Relaxed structures from a DFT study of the gas-phase abstraction Hf(N(CH3)2)4 + H → Hf(CH3NCH2)(N(CH3)2)3 + H2

They can include metastable forms and fragments. Learned potentials proposed many of the starting structures.

A free molecule (8 C, 23 H, 1 Hf and 4 N atoms, doublet), relaxed in ωB97X-D3(BJ):
36
pbc="F F F"
Hf -0.03 -0.009 -0.004
C 0.22 -2.829 -1.077
H 0.445 -3.61 -1.81
H -0.503 -3.035 -0.282
N 0.505 -1.509 -1.367
C 1.304 -1.289 -2.56
H 1.476 -0.212 -2.718
H 2.29 -1.784 -2.488
H 0.796 -1.679 -3.462
C -1.279 2.681 -1.201
H -2.215 2.231 -0.835
H -1.169 3.669 -0.711
H -1.393 2.865 -2.288
N -0.159 1.813 -0.915
C 1.112 2.348 -1.364
H 1.149 2.485 -2.463
H 1.342 3.325 -0.896
H 1.941 1.664 -1.093
C -2.833 -0.753 -0.226
H -3.711 -0.094 -0.078
H -3.194 -1.8 -0.26
H -2.424 -0.528 -1.23
N -1.818 -0.556 0.793
C -2.267 -0.868 2.129
H -1.45 -0.712 2.85
H -3.118 -0.229 2.438
H -2.601 -1.922 2.216
C 1.932 1.249 2.121
H 1.751 1.262 3.215
H 3.03 1.299 1.972
H 1.494 2.17 1.702
N 1.353 0.082 1.494
C 1.894 -1.167 1.998
H 1.446 -2.028 1.47
H 1.696 -1.297 3.08
H 2.99 -1.233 1.849

The reactants' complex (8 C, 25 H, 1 Hf and 4 N atoms, doublet), relaxed in ωB97X-D3(BJ):
38
pbc="F F F"
Hf -0.182 -0.039 0.228
C 2.536 0.624 1.842
H 2.512 -0.472 1.779
H 3.491 0.982 1.413
H 2.51 0.924 2.905
N 1.429 1.191 1.1
C 1.345 2.632 1.216
H 2.239 3.094 0.757
H 1.303 2.954 2.272
H 0.452 3.002 0.694
C 0.321 1.932 -2.099
H 0.195 1.644 -3.162
H 0.279 3.04 -2.055
H 1.338 1.634 -1.797
N -0.673 1.32 -1.243
C -2.02 1.713 -1.608
H -2.754 1.251 -0.93
H -2.156 2.811 -1.548
H -2.276 1.41 -2.644
C 0.799 -2.988 -0.195
H 0.693 -3.509 -1.169
H -0.131 -3.142 0.374
H 1.615 -3.496 0.358
N 1.066 -1.572 -0.36
C 2.3 -1.335 -1.081
H 2.495 -0.254 -1.181
H 2.278 -1.763 -2.104
H 3.174 -1.778 -0.56
C -2.457 -1.601 -0.42
H -1.776 -1.455 -1.284
H -2.555 -2.696 -0.28
H -3.446 -1.209 -0.73
N -1.941 -0.934 0.763
C -2.792 -1.093 1.916
H -2.356 -0.57 2.779
H -2.922 -2.16 2.189
H -3.806 -0.679 1.74
H -0.125 0.588 2.127
